Relaxed surfaces of CuAs2O4 (P42/mbc)

Miller indices refer to the conventional cell with roughly a = 8.6 Å, c = 5.6 Å. A slab's termination, or an adsorbate's site, needn't be the most stable one. Unless it was free, the lattice is the bulk crystal's, which may come from another functional.

A (001) slab (16 As, 8 Cu and 32 O atoms, net moment 4 μB), relaxed in r2SCAN with the first 22 atoms held:
56
Lattice="8.6825 0 0 0 8.6825 0 0 0 25.2268" pbc="T T F"
O 3.28 0.834 9.978
As 7.304 1.766 9.978
As 2.963 2.575 9.978
O 7.621 3.507 9.978
O 1.061 5.176 9.978
As 5.719 6.107 9.978
As 1.378 6.916 9.978
O 5.402 7.848 9.978
Cu 4.341 0 11.363
O 6.118 1.777 11.363
O 1.777 2.565 11.363
Cu 0 4.341 11.363
O 6.906 6.118 11.363
O 2.565 6.906 11.363
O 3.507 1.061 12.749
As 1.766 1.378 12.749
As 6.107 2.963 12.749
O 7.848 3.28 12.749
O 0.834 5.402 12.749
As 2.575 5.719 12.749
As 6.916 7.304 12.749
O 5.176 7.621 12.749
Cu 4.365 0.317 6.527
O 3.747 2.001 6.626
As 2.182 2.736 6.853
As 2.134 5.997 6.96
As 6.326 6.19 6.998
As 6.278 2.937 7.12
O 2.873 4.404 7.081
O 4.896 7.315 7.149
O 7.946 3.376 7.281
O 5.542 4.591 7.333
O 0.498 5.604 7.322
O 1.778 2.472 8.619
Cu 8.642 4.401 8.599
O 2.583 6.787 8.616
O 6.046 1.982 8.655
O 6.957 6.317 8.677
Cu 4.049 8.255 8.674
O 2.364 6.956 14.048
O 6.211 1.781 14.112
O 1.893 2.589 14.106
Cu 0.43 4.044 14.055
O 6.703 6.045 14.069
Cu 4.283 8.646 14.128
O 3.072 0.503 15.402
O 4.092 5.546 15.394
O 5.307 7.945 15.448
O 4.272 2.875 15.648
O 1.359 4.902 15.581
As 5.751 6.282 15.608
As 2.496 6.33 15.728
As 2.679 2.137 15.768
As 5.941 2.182 15.877
O 6.678 3.745 16.107
Cu 8.352 4.386 16.194

A (001) slab with H added as an adsorbate (16 As, 8 Cu, 1 H and 32 O atoms, net moment 3 μB), relaxed in r2SCAN with the first 17 atoms held:
57
Lattice="8.6825 0 0 0 8.6825 0 0 0 25.2268" pbc="T T F"
Cu 4.365 0.317 6.53
O 3.747 2.001 6.628
As 2.182 2.736 6.855
As 2.134 5.997 6.962
As 6.326 6.19 7.001
As 6.278 2.937 7.123
O 2.873 4.404 7.083
O 4.896 7.315 7.151
O 7.946 3.376 7.284
O 5.542 4.591 7.336
O 0.498 5.604 7.325
O 1.778 2.472 8.622
Cu 8.642 4.401 8.601
O 2.583 6.787 8.619
O 6.046 1.982 8.658
O 6.957 6.317 8.68
Cu 4.049 8.255 8.677
As 7.317 1.754 9.917
As 3.05 2.531 9.904
As 1.312 6.971 9.92
O 3.312 0.773 9.952
O 7.776 3.489 9.98
O 0.949 5.231 9.957
O 5.459 7.897 10.027
As 5.774 6.166 10.075
O 2.482 6.984 11.305
Cu 4.465 0.095 11.374
O 6.282 1.776 11.408
O 1.929 2.571 11.357
Cu 0.059 4.332 11.393
O 6.959 6.172 11.475
As 2.624 5.76 12.619
As 1.836 1.316 12.671
O 0.904 5.385 12.722
O 3.555 0.99 12.793
As 6.302 2.951 12.816
O 8.064 3.232 12.794
O 5.189 7.706 12.808
As 6.792 7.055 13.055
O 2.479 6.909 14.036
O 1.875 2.434 14.148
Cu 0.603 3.985 14.054
O 6.42 1.744 14.151
O 6.162 5.711 14.183
Cu 4.235 8.57 14.245
O 4.331 2.859 15.408
O 1.305 4.889 15.59
O 5.431 7.79 15.607
O 3.139 0.491 15.659
As 2.295 6.388 15.746
As 2.728 2.148 15.8
As 5.907 2.108 15.851
O 3.888 5.552 15.868
As 5.633 5.925 15.87
O 6.669 3.626 16.236
Cu 8.34 4.28 16.175
H 5.166 8.217 16.434

A (001) slab with H added as an adsorbate (16 As, 8 Cu, 1 H and 32 O atoms, net moment 3 μB), relaxed in r2SCAN with the first 17 atoms held:
57
Lattice="8.6825 0 0 0 8.6825 0 0 0 25.2268" pbc="T T F"
Cu 4.365 0.317 6.53
O 3.747 2.001 6.628
As 2.182 2.736 6.855
As 2.134 5.997 6.962
As 6.326 6.19 7.001
As 6.278 2.937 7.123
O 2.873 4.404 7.083
O 4.896 7.315 7.151
O 7.946 3.376 7.284
O 5.542 4.591 7.336
O 0.498 5.604 7.325
O 1.778 2.472 8.622
Cu 8.642 4.401 8.601
O 2.583 6.787 8.619
O 6.046 1.982 8.658
O 6.957 6.317 8.68
Cu 4.049 8.255 8.677
As 3.04 2.519 9.913
As 1.31 6.963 9.919
O 3.298 0.761 9.957
As 7.269 1.78 9.964
O 7.76 3.504 9.983
O 0.954 5.22 9.961
O 5.467 7.923 10.022
As 5.8 6.191 10.085
O 2.481 6.972 11.311
Cu 4.452 0.082 11.384
O 6.189 1.878 11.425
O 1.91 2.551 11.361
Cu 0.032 4.334 11.402
O 7.044 6.239 11.416
As 2.618 5.726 12.595
As 1.843 1.307 12.688
O 0.897 5.379 12.72
O 3.557 0.979 12.809
As 6.243 3.033 12.846
O 8.016 3.242 12.824
O 5.216 7.683 12.791
As 6.907 7.229 12.939
O 2.495 6.849 14.049
O 1.88 2.476 14.13
Cu 0.563 4.003 14.071
O 6.589 5.872 14.141
O 6.255 1.809 14.173
Cu 4.294 8.578 14.263
O 3.038 0.457 15.582
O 1.334 4.877 15.613
O 4.079 5.402 15.622
O 5.394 7.821 15.612
O 4.195 2.9 15.66
H 4.106 4.364 15.67
As 2.414 6.308 15.729
As 2.563 2.056 15.827
As 5.95 6.246 15.783
As 5.878 2.116 15.922
O 6.652 3.635 16.239
Cu 8.33 4.287 16.198

A (001) slab with H added as an adsorbate (16 As, 8 Cu, 1 H and 32 O atoms, net moment 5 μB), relaxed in r2SCAN with the first 17 atoms held:
57
Lattice="8.6825 0 0 0 8.6825 0 0 0 25.2268" pbc="T T F"
Cu 4.365 0.317 6.53
O 3.747 2.001 6.628
As 2.182 2.736 6.855
As 2.134 5.997 6.962
As 6.326 6.19 7.001
As 6.278 2.937 7.123
O 2.873 4.404 7.083
O 4.896 7.315 7.151
O 7.946 3.376 7.284
O 5.542 4.591 7.336
O 0.498 5.604 7.325
O 1.778 2.472 8.622
Cu 8.642 4.401 8.601
O 2.583 6.787 8.619
O 6.046 1.982 8.658
O 6.957 6.317 8.68
Cu 4.049 8.255 8.677
As 7.36 1.718 9.873
As 3.096 2.55 9.862
O 0.945 5.236 9.947
As 1.272 6.987 9.882
O 3.34 0.798 9.95
O 7.806 3.453 9.973
O 5.424 7.868 10.041
As 5.748 6.138 10.058
O 2.004 2.645 11.345
O 2.405 7.071 11.289
Cu 4.448 0.089 11.395
O 6.403 1.682 11.408
Cu 0.078 4.303 11.378
O 6.905 6.127 11.471
As 2.59 5.878 12.626
O 0.895 5.405 12.666
O 3.669 1.097 12.831
As 1.989 1.626 12.829
As 6.33 2.816 12.848
O 8.058 3.279 12.836
O 5.077 7.619 12.811
As 6.692 6.967 13.069
O 2.285 7.069 14.013
O 6.602 1.581 14.147
O 2.315 2.982 14.077
Cu 0.245 4.348 14.122
O 6.081 5.584 14.118
Cu 4.192 8.554 14.252
O 4.782 2.995 15.454
O 3.501 5.246 15.498
O 3.092 0.902 15.563
O 0.822 5.339 15.6
As 3.041 2.821 15.702
As 5.295 5.844 15.74
As 2.2 6.477 15.7
O 4.902 7.515 15.675
As 6.093 1.752 15.875
Cu 8.316 4.141 16.331
H 3.246 0.494 16.426
O 7.223 2.796 16.638

A (001) slab with H added as an adsorbate (16 As, 8 Cu, 1 H and 32 O atoms, net moment 5 μB), relaxed in r2SCAN with the first 17 atoms held:
57
Lattice="8.6825 0 0 0 8.6825 0 0 0 25.2268" pbc="T T F"
Cu 4.365 0.317 6.53
O 3.747 2.001 6.628
As 2.182 2.736 6.855
As 2.134 5.997 6.962
As 6.326 6.19 7.001
As 6.278 2.937 7.123
O 2.873 4.404 7.083
O 4.896 7.315 7.151
O 7.946 3.376 7.284
O 5.542 4.591 7.336
O 0.498 5.604 7.325
O 1.778 2.472 8.622
Cu 8.642 4.401 8.601
O 2.583 6.787 8.619
O 6.046 1.982 8.658
O 6.957 6.317 8.68
Cu 4.049 8.255 8.677
As 3.036 2.52 9.915
As 1.304 6.97 9.914
O 3.303 0.765 9.956
As 7.278 1.773 9.953
O 7.763 3.499 9.98
O 0.952 5.226 9.959
O 5.465 7.919 10.027
As 5.787 6.184 10.08
O 2.463 6.996 11.312
Cu 4.447 0.072 11.395
O 6.199 1.863 11.419
O 1.894 2.538 11.359
Cu 0.022 4.351 11.396
O 7.012 6.199 11.427
As 2.616 5.742 12.596
As 1.821 1.273 12.654
O 0.89 5.389 12.716
O 3.538 0.984 12.812
As 6.252 3.009 12.84
O 8.012 3.25 12.812
O 5.171 7.637 12.787
As 6.85 7.144 12.987
O 2.493 6.854 14.041
O 1.809 2.42 14.134
Cu 0.562 4.017 14.055
O 6.465 5.775 14.133
O 6.317 1.767 14.174
Cu 4.249 8.538 14.251
O 3.026 0.462 15.605
O 4.205 2.844 15.609
H 4.171 3.869 15.641
O 1.367 4.837 15.596
O 4.057 5.368 15.619
O 5.366 7.8 15.593
As 2.475 6.269 15.734
As 2.475 2.026 15.809
As 5.792 6.174 15.79
As 5.987 2.012 15.914
Cu 8.374 4.266 16.206
O 6.746 3.495 16.312

A (001) slab (16 As, 8 Cu and 32 O atoms, net moment 4 μB), relaxed in r2SCAN with the first 17 atoms held:
56
Lattice="8.6825 0 0 0 8.6825 0 0 0 25.2268" pbc="T T F"
Cu 4.365 0.317 6.53
O 3.747 2.001 6.628
As 2.182 2.736 6.855
As 2.134 5.997 6.962
As 6.326 6.19 7.001
As 6.278 2.937 7.123
O 2.873 4.404 7.083
O 4.896 7.315 7.151
O 7.946 3.376 7.284
O 5.542 4.591 7.336
O 0.498 5.604 7.325
O 1.778 2.472 8.622
Cu 8.642 4.401 8.601
O 2.583 6.787 8.619
O 6.046 1.982 8.658
O 6.957 6.317 8.68
Cu 4.049 8.255 8.677
O 3.324 0.783 9.949
As 7.308 1.757 9.932
As 3.06 2.541 9.892
As 1.306 6.973 9.917
O 7.779 3.489 9.982
O 0.95 5.228 9.956
O 5.463 7.912 10.023
As 5.783 6.178 10.082
O 2.474 7.002 11.295
Cu 4.47 0.112 11.36
O 6.275 1.796 11.419
O 1.961 2.573 11.363
Cu 0.058 4.328 11.394
O 6.97 6.218 11.469
As 2.613 5.78 12.622
As 1.832 1.376 12.712
O 0.898 5.387 12.702
O 3.559 0.961 12.81
O 8.069 3.246 12.812
O 5.218 7.786 12.815
As 6.307 2.952 12.862
As 6.839 7.077 13.066
O 2.417 6.941 14.006
O 1.969 2.578 14.095
Cu 0.538 4.06 14.099
O 6.217 5.713 14.094
O 6.471 1.747 14.187
Cu 4.269 8.592 14.209
O 4.387 2.813 15.445
O 3.082 0.496 15.474
O 5.282 7.821 15.504
O 1.261 4.959 15.612
As 2.769 2.173 15.738
O 3.872 5.497 15.686
As 2.332 6.416 15.728
As 5.562 6.127 15.756
As 5.986 2.081 15.916
Cu 8.306 4.353 16.215
O 6.688 3.621 16.308
